Relaxed surfaces of Mg4NiRh3 (R-3m)

Miller indices refer to the conventional cell with roughly a = 4.4 Å, c = 21.5 Å. A slab's termination, or an adsorbate's site, needn't be the most stable one. Unless it was free, the lattice is the bulk crystal's, which may come from another functional.

A (0001) slab (16 Mg, 4 Ni and 12 Rh atoms), relaxed in r2SCAN:
32
Lattice="4.3422 0 0 0 7.5208 0 0 0 28.5274" pbc="T T F"
Ni 0 0.008 7.761
Mg 2.171 1.506 7.8
Mg 0 4.904 8.032
Rh 2.171 6.519 8.708
Rh 0 2.371 8.941
Mg 2.171 3.83 9.754
Mg 0 7.482 10.084
Rh 2.171 1.307 10.658
Rh 0 4.969 10.687
Mg 0 2.504 11.632
Mg 2.171 6.272 11.567
Rh 2.171 3.77 12.494
Rh 0 7.504 12.622
Mg 2.171 1.274 13.32
Mg 0 4.993 13.387
Ni 2.171 6.288 14.233
Ni 0 2.486 14.294
Mg 2.171 3.781 15.141
Mg 0 7.501 15.207
Rh 2.171 1.27 15.906
Rh 0 5.004 16.034
Mg 2.171 6.27 16.896
Mg 0 2.502 16.96
Rh 2.171 3.805 17.84
Rh 0 7.467 17.869
Mg 2.171 1.292 18.444
Mg 0 4.945 18.774
Rh 2.171 6.403 19.586
Rh 0 2.255 19.819
Mg 2.171 3.87 20.495
Mg 0 7.268 20.728
Ni 2.171 1.245 20.766

A (0001) slab (8 Mg, 2 Ni and 6 Rh atoms), relaxed in r2SCAN with the first 6 atoms held:
16
Lattice="4.3422 0 0 -2.1711 3.7604 0 0 0 27.6381" pbc="T T F"
Mg 0 2.507 11.602
Rh 0 0 12.538
Mg 2.171 1.253 13.374
Ni 0 2.507 14.264
Mg 0 0 15.153
Rh 2.171 1.253 15.99
Ni 0 0 7.537
Mg 2.171 1.253 8.023
Rh 0 2.507 8.785
Mg 0 0 9.924
Rh 2.171 1.253 10.714
Mg 0 2.507 16.897
Rh 0 0 17.825
Mg 2.171 1.253 18.69
Rh 0 2.507 19.54
Mg 0 0 20.477

A (11-20) slab (20 Mg, 5 Ni and 15 Rh atoms), relaxed in r2SCAN:
40
Lattice="7.5208 0 0 2.5069 7.0937 0 0 0 23.0243" pbc="T T F"
Mg 5.015 0.901 7.046
Mg 5.013 6.193 7.046
Mg 7.532 2.682 7.099
Mg 2.495 4.412 7.099
Rh 5.014 3.547 7.245
Rh 2.507 1.706 7.317
Rh 7.521 5.388 7.317
Ni 0 0 7.459
Ni 3.76 0 9.285
Rh 6.278 1.7 9.276
Rh 1.253 3.547 9.322
Rh 3.75 5.394 9.276
Mg 1.28 0.909 9.422
Mg 3.778 2.676 9.357
Mg 6.25 4.418 9.357
Mg 8.748 6.185 9.422
Ni 0 0 11.512
Mg 5.022 0.887 11.512
Rh 2.536 1.755 11.512
Mg 7.512 2.652 11.512
Rh 5.014 3.547 11.512
Mg 2.515 4.442 11.512
Rh 7.492 5.339 11.512
Mg 5.006 6.207 11.512
Mg 1.28 0.909 13.602
Mg 8.748 6.185 13.602
Ni 3.76 0 13.739
Rh 6.278 1.7 13.749
Mg 3.778 2.676 13.667
Rh 1.253 3.547 13.702
Mg 6.25 4.418 13.667
Rh 3.75 5.394 13.749
Ni 0 0 15.565
Rh 2.507 1.706 15.707
Rh 7.521 5.388 15.707
Rh 5.014 3.547 15.779
Mg 7.532 2.682 15.926
Mg 2.495 4.412 15.926
Mg 5.015 0.901 15.979
Mg 5.013 6.193 15.979

A (01-18) slab (20 Mg, 5 Ni and 15 Rh atoms), relaxed in r2SCAN:
40
Lattice="4.3422 0 0 0 12.2832 0 0 0 23.1046" pbc="T T F"
Mg 2.171 1.548 7.107
Mg 2.171 4.587 7.091
Mg 2.171 7.697 7.119
Mg 2.171 10.764 7.128
Rh 0 0.016 7.306
Rh 0 9.205 7.307
Rh 0 3.105 7.391
Ni 0 6.125 7.489
Rh 2.171 6.109 9.237
Ni 2.171 3.066 9.332
Rh 2.171 0.043 9.381
Mg 0 1.528 9.417
Mg 0 7.712 9.442
Rh 2.171 9.232 9.353
Mg 0 10.771 9.405
Mg 0 4.583 9.465
Rh 0 3.032 11.532
Mg 2.171 7.677 11.544
Mg 2.171 10.764 11.546
Ni 0 0.007 11.552
Mg 2.171 1.533 11.559
Mg 2.171 4.62 11.56
Rh 0 6.149 11.552
Rh 0 9.265 11.572
Mg 0 7.714 13.64
Mg 0 1.526 13.7
Mg 0 4.585 13.662
Mg 0 10.769 13.688
Rh 2.171 12.254 13.724
Rh 2.171 3.065 13.751
Ni 2.171 9.231 13.773
Rh 2.171 6.188 13.867
Ni 0 6.172 15.616
Rh 0 9.192 15.713
Rh 0 3.092 15.797
Rh 0 12.281 15.799
Mg 2.171 1.533 15.977
Mg 2.171 4.6 15.986
Mg 2.171 7.71 16.014
Mg 2.171 10.749 15.998

A (10-11) slab (24 Mg, 6 Ni and 18 Rh atoms), relaxed in r2SCAN:
48
Lattice="7.5237 0 0 2.506 8.3149 0 0 0 25.4492" pbc="T T F"
Mg 4.91 0.792 7.607
Mg 6.012 4.979 7.657
Ni 2.877 8.202 7.686
Rh 2.354 1.319 8.287
Rh 3.664 5.933 8.354
Mg 7.446 2.349 8.469
Mg 8.631 6.401 8.464
Rh 4.934 3.033 8.942
Rh 6.195 7.212 8.974
Mg 2.487 3.767 9.318
Rh 6.338 0.347 9.794
Rh 7.536 4.535 9.857
Mg 3.831 7.95 9.867
Mg 3.784 1.129 10.446
Mg 5.032 5.287 10.46
Ni 1.23 1.984 10.841
Ni 2.491 5.98 10.812
Mg 6.204 2.647 11.224
Mg 7.545 6.812 11.307
Rh 3.678 3.433 11.78
Rh 5.046 7.537 12.008
Mg 8.769 4.2 12.227
Mg 10.009 8.286 12.272
Rh 5.015 0.756 12.725
Rh 6.268 4.914 12.725
Mg 2.526 1.541 13.177
Mg 3.767 5.627 13.222
Rh 7.49 2.29 13.441
Rh 8.858 6.394 13.669
Mg 4.991 3.015 14.142
Mg 6.332 7.18 14.225
Ni 2.521 3.847 14.637
Ni 3.782 7.843 14.608
Mg 6.245 0.383 15.003
Mg 7.503 4.54 14.989
Mg 1.181 1.877 15.582
Rh 5 5.292 15.592
Rh 3.692 1.166 15.655
Mg 2.525 6.06 16.131
Rh 6.341 2.615 16.475
Rh 7.602 6.794 16.507
Mg 3.904 3.426 16.985
Mg 5.09 7.478 16.98
Rh 1.348 3.894 17.095
Rh 0.152 0.193 17.162
Mg 5.12 0.72 17.842
Ni 2.135 1.625 17.763
Mg 6.524 4.848 17.792

A (01-15) slab (32 Mg, 8 Ni and 24 Rh atoms), relaxed in r2SCAN:
64
Lattice="8.6843 0 0 2.1711 9.4658 0 0 0 25.6124" pbc="T T F"
Mg 8.489 7.96 7.43
Mg 4.499 7.984 7.483
Ni 2.143 9.184 7.687
Mg 4.214 4.982 8.083
Mg 8.796 4.987 8.118
Rh 6.498 6.399 8.122
Rh 2.164 6.733 8.053
Rh 6.482 3.626 8.614
Rh 2.188 3.443 8.684
Mg 4.395 1.922 8.79
Mg 8.622 2.065 8.848
Rh 6.618 0.414 9.199
Rh 2.052 0.517 9.195
Mg 6.491 8.522 9.636
Ni 8.647 6.971 9.914
Mg 2.197 8.424 9.921
Ni 4.382 6.94 9.952
Mg 2.169 5.49 10.356
Mg 6.514 5.454 10.449
Rh 4.326 4.01 10.653
Rh 8.693 4.022 10.685
Mg 6.501 2.502 10.964
Mg 2.175 2.49 11.068
Rh 4.344 1.024 11.345
Rh 8.681 1.05 11.427
Mg 8.672 8.959 11.73
Mg 4.354 8.972 11.756
Rh 6.509 7.457 12.068
Rh 2.173 7.404 12.202
Mg 8.672 5.958 12.446
Mg 4.354 5.954 12.471
Ni 2.167 4.518 12.787
Ni 6.518 4.454 12.825
Mg 4.331 3.018 13.142
Mg 8.697 3.015 13.167
Rh 6.512 1.569 13.411
Rh 2.176 1.516 13.544
Mg 0.012 0.014 13.882
Mg 4.331 0.001 13.856
Rh 8.688 7.922 14.185
Rh 4.34 7.948 14.267
Mg 6.509 6.483 14.544
Mg 2.183 6.47 14.649
Rh 8.676 4.95 14.927
Rh 4.358 4.962 14.959
Mg 2.171 3.519 15.164
Mg 6.516 3.482 15.256
Mg 6.488 0.548 15.692
Ni 4.302 2.033 15.661
Ni 8.722 2.001 15.699
Mg 2.194 0.451 15.976
Rh 6.633 8.455 16.417
Rh 2.066 8.558 16.414
Mg 8.747 6.907 16.764
Mg 4.289 7.05 16.822
Rh 6.496 5.53 16.929
Rh 2.203 5.346 16.998
Rh 2.186 2.574 17.49
Mg 4.471 3.99 17.529
Mg 8.572 3.985 17.494
Rh 6.52 2.24 17.559
Ni 8.712 9.254 17.925
Mg 4.185 0.988 18.13
Mg 8.88 1.013 18.182

A (01-12) slab (24 Mg, 6 Ni and 18 Rh atoms), relaxed in r2SCAN with the first 20 atoms held:
48
Lattice="7.5237 0 0 0 8.6843 0 0 0 24.9766" pbc="T T F"
Ni 5.018 0 10.716
Rh 1.256 2.171 10.716
Ni 5.018 4.342 10.716
Rh 1.256 6.513 10.716
Mg 0.004 0 11.603
Mg 3.761 2.171 11.601
Mg 0.004 4.342 11.603
Mg 3.761 6.513 11.601
Rh 2.555 0 12.504
Rh 6.227 2.171 12.472
Rh 2.555 4.342 12.504
Rh 6.227 6.513 12.472
Mg 5.021 0 13.376
Mg 1.255 2.171 13.374
Mg 5.021 4.342 13.376
Mg 1.255 6.513 13.374
Rh 0.003 0 14.261
Ni 3.765 2.171 14.261
Rh 0.003 4.342 14.261
Ni 3.765 6.513 14.261
Rh 2.38 8.433 7.486
Ni 6.323 2.282 7.695
Mg 1.49 2.257 7.974
Mg 4.89 4.516 8.006
Mg 1.09 6.28 8.023
Mg 5.053 8.64 7.981
Rh 0.07 0.131 8.789
Rh 3.959 2.185 8.906
Rh 7.372 4.166 8.953
Rh 3.683 6.627 8.984
Mg 2.514 4.331 9.824
Mg 6.268 6.547 9.789
Mg 2.524 0.076 9.93
Mg 6.269 2.093 10.018
Mg 6.26 6.591 15.043
Mg 2.508 8.6 14.967
Mg 6.27 2.157 15.159
Mg 2.519 4.372 15.181
Rh 1.41 1.997 16.019
Rh 5.106 4.46 15.993
Rh 4.82 0.009 16.077
Rh 1.192 6.615 16.169
Mg 7.309 0.064 16.989
Mg 3.895 2.352 16.97
Mg 0.177 4.113 16.956
Mg 3.713 6.467 17.001
Ni 2.478 0.129 17.291
Rh 6.379 6.255 17.489

A (11-23) slab (40 Mg, 10 Ni and 30 Rh atoms), relaxed in r2SCAN:
80
Lattice="7.5237 0 0 2.506 14.8315 0 0 0 24.7201" pbc="T T F"
Mg 3.65 0.555 7.4
Mg 5.223 8.32 7.473
Rh 5.046 12.828 7.483
Mg 6.237 5.255 7.839
Mg 7.767 12.84 7.891
Rh 5.181 2.741 7.997
Rh 6.35 10.627 7.991
Mg 7.753 2.599 8.298
Mg 8.843 9.946 8.299
Ni 6.166 0.449 8.462
Ni 7.495 7.574 8.466
Rh 2.65 12.25 8.746
Rh 1.11 5.019 8.798
Mg 2.582 7.248 8.893
Mg 3.75 14.616 8.968
Rh 2.578 2.113 9.219
Rh 3.787 9.615 9.186
Mg 3.704 4.474 9.392
Rh 5.067 6.772 9.612
Rh 6.337 14.171 9.733
Mg 5.059 11.873 9.766
Mg 6.254 9.128 10.112
Mg 4.96 1.695 10.221
Ni 6.232 4.025 10.183
Ni 7.604 11.402 10.228
Mg 7.479 6.373 10.605
Mg 8.808 13.729 10.561
Rh 7.495 1.286 10.712
Rh 8.759 8.701 10.7
Mg 1.225 3.598 11.006
Mg 2.53 10.977 11.087
Rh 2.495 5.946 11.257
Rh 3.757 13.352 11.387
Mg 2.503 0.819 11.577
Mg 3.748 8.247 11.558
Rh 3.74 3.228 11.857
Rh 5.07 10.567 11.947
Mg 4.975 5.534 12.058
Mg 6.303 12.917 12.13
Ni 5.018 0.423 12.36
Ni 6.271 7.839 12.36
Mg 6.238 2.762 12.591
Mg 7.567 10.144 12.662
Rh 7.471 5.111 12.773
Rh 8.801 12.451 12.863
Mg 0.008 0.028 13.143
Mg 1.269 7.432 13.162
Rh 1.261 2.326 13.333
Rh 2.523 9.732 13.463
Mg 2.487 4.701 13.633
Mg 3.793 12.08 13.714
Rh 3.783 6.977 14.02
Rh 5.046 14.392 14.009
Mg 5.062 9.306 14.115
Mg 3.734 1.95 14.159
Ni 4.937 4.277 14.492
Ni 6.309 11.654 14.537
Mg 7.582 13.984 14.499
Mg 6.287 6.551 14.609
Rh 6.204 1.507 14.987
Mg 7.482 3.805 14.954
Rh 7.474 8.906 15.108
Mg 8.838 11.205 15.329
Rh 1.231 6.063 15.534
Rh 2.44 13.566 15.501
Mg 1.268 1.062 15.752
Mg 2.436 8.43 15.827
Rh 3.908 10.659 15.923
Rh 2.367 3.428 15.974
Ni 3.869 0.398 16.258
Ni 5.046 8.104 16.254
Mg 3.698 5.732 16.421
Mg 4.789 13.08 16.422
Rh 6.191 5.052 16.73
Rh 7.36 12.937 16.724
Mg 4.775 2.838 16.829
Mg 6.305 10.423 16.881
Rh 7.496 2.85 17.237
Mg 7.318 7.358 17.247
Mg 6.386 0.292 17.32

A (11-26) slab (24 Mg, 6 Ni and 18 Rh atoms), relaxed in r2SCAN:
48
Lattice="7.5208 0 0 2.5069 8.3172 0 0 0 25.4006" pbc="T T F"
Mg 3.56 1.169 7.648
Rh 7.76 4.537 7.564
Mg 5.036 5.315 7.557
Rh 1.229 2.141 8.211
Ni 2.415 5.741 8.306
Mg 6.176 2.655 8.491
Mg 7.5 6.886 8.494
Rh 3.697 3.489 8.916
Rh 5.005 7.506 8.973
Mg 0.037 0.009 9.302
Rh 5.003 0.766 9.839
Mg 1.281 4.113 9.789
Ni 6.311 4.929 9.838
Mg 2.497 1.507 10.406
Mg 3.803 5.665 10.427
Rh 8.799 6.457 10.78
Rh 7.452 2.242 10.871
Mg 4.976 3.047 11.209
Mg 6.269 7.186 11.315
Rh 3.737 7.941 11.761
Ni 2.568 3.777 11.946
Mg 6.248 0.356 12.227
Mg 7.525 4.56 12.251
Rh 3.754 1.209 12.723
Rh 5.02 5.224 12.678
Mg 1.25 1.874 13.149
Mg 2.526 6.077 13.174
Ni 6.207 2.656 13.455
Rh 7.544 6.809 13.639
Mg 5.012 7.564 14.086
Mg 3.799 3.386 14.192
Rh 1.322 4.191 14.529
Rh 10.003 8.293 14.62
Mg 4.971 0.768 14.974
Mg 6.277 4.926 14.995
Ni 2.463 1.504 15.563
Mg 7.493 2.321 15.611
Rh 3.771 5.667 15.561
Mg 8.737 6.424 16.099
Rh 6.277 7.245 16.427
Rh 5.077 2.944 16.484
Mg 2.598 3.778 16.91
Mg 3.781 7.865 16.907
Ni 6.359 0.692 17.095
Rh 7.546 4.292 17.189
Mg 3.738 1.118 17.843
Rh 1.014 1.896 17.837
Mg 5.215 5.264 17.753

A (1 0 -1 10) slab (48 Mg, 12 Ni and 36 Rh atoms), relaxed in r2SCAN:
96
Lattice="8.6843 0 0 0 14.4028 0 0 0 25.5355" pbc="T T F"
Rh 0.013 2.286 7.484
Mg 8.678 5.215 7.639
Rh 2.168 9.501 7.614
Mg 2.197 12.408 7.629
Mg 4.375 5.439 7.706
Mg 6.473 12.595 7.702
Rh 1.938 0.63 8.26
Rh 6.752 0.701 8.274
Ni 0.309 7.85 8.362
Ni 4.008 7.925 8.382
Mg 2.188 3.339 8.576
Mg 6.501 3.309 8.569
Mg 4.373 10.52 8.55
Mg 8.654 10.529 8.555
Rh 2.156 6.039 8.941
Rh 6.546 5.899 9.039
Rh 0.006 13.113 9.005
Rh 4.325 13.059 9.068
Mg 4.339 1.267 9.329
Mg 6.508 8.464 9.334
Mg 0.014 1.271 9.807
Rh 4.36 3.913 9.893
Rh 8.673 3.902 9.945
Mg 2.149 8.527 9.869
Ni 2.182 11.118 9.898
Ni 6.503 11.127 9.934
Mg 0.003 6.506 10.503
Mg 4.345 6.517 10.495
Mg 2.181 13.728 10.472
Mg 6.501 13.731 10.47
Rh 4.427 9.201 10.825
Rh 8.581 9.194 10.834
Rh 6.445 1.937 10.933
Rh 2.25 1.95 10.928
Mg 2.174 4.599 11.282
Mg 0.009 11.801 11.282
Mg 6.513 4.576 11.39
Mg 4.334 11.79 11.382
Ni 4.348 0.043 11.823
Rh 6.505 7.221 11.821
Rh 2.184 7.15 11.975
Ni 8.674 14.34 11.983
Mg 4.355 2.633 12.294
Mg 8.675 2.613 12.31
Mg 2.19 9.83 12.326
Mg 6.491 9.825 12.303
Rh 2.146 12.474 12.727
Rh 6.54 12.464 12.72
Rh 0.025 5.201 12.808
Rh 4.316 5.212 12.815
Mg 6.501 0.64 13.242
Mg 2.18 0.659 13.225
Mg 8.665 7.845 13.21
Mg 4.365 7.851 13.233
Ni 2.181 3.336 13.553
Rh 8.672 10.526 13.56
Ni 6.507 3.23 13.712
Rh 4.35 10.455 13.715
Mg 4.342 13.1 14.146
Mg 6.521 5.885 14.153
Mg 2.162 5.874 14.254
Mg 8.681 13.076 14.254
Rh 4.411 1.336 14.602
Rh 8.605 1.322 14.607
Rh 2.275 8.481 14.702
Rh 6.428 8.474 14.71
Mg 2.168 11.169 15.033
Mg 6.51 11.159 15.04
Mg 4.355 3.944 15.065
Mg 8.675 3.947 15.064
Ni 4.353 6.549 15.601
Ni 8.674 6.558 15.637
Rh 2.182 13.773 15.591
Rh 6.495 13.763 15.642
Mg 2.157 2.001 15.728
Mg 0.022 9.148 15.666
Mg 6.517 2.006 16.207
Mg 4.348 9.211 16.202
Rh 2.165 4.562 16.531
Rh 6.53 4.617 16.468
Rh 4.31 11.776 16.496
Rh 0.015 11.637 16.595
Mg 2.201 7.146 16.98
Mg 6.482 7.156 16.985
Mg 8.667 14.337 16.96
Mg 4.355 14.366 16.967
Ni 1.862 9.825 17.173
Ni 6.847 9.751 17.153
Rh 0.233 2.642 17.276
Rh 4.103 2.572 17.262
Mg 4.382 5.081 17.833
Mg 6.48 12.237 17.829
Mg 8.659 5.268 17.907
Rh 0.003 8.174 17.921
Mg 2.177 12.46 17.896
Rh 2.159 0.986 18.052
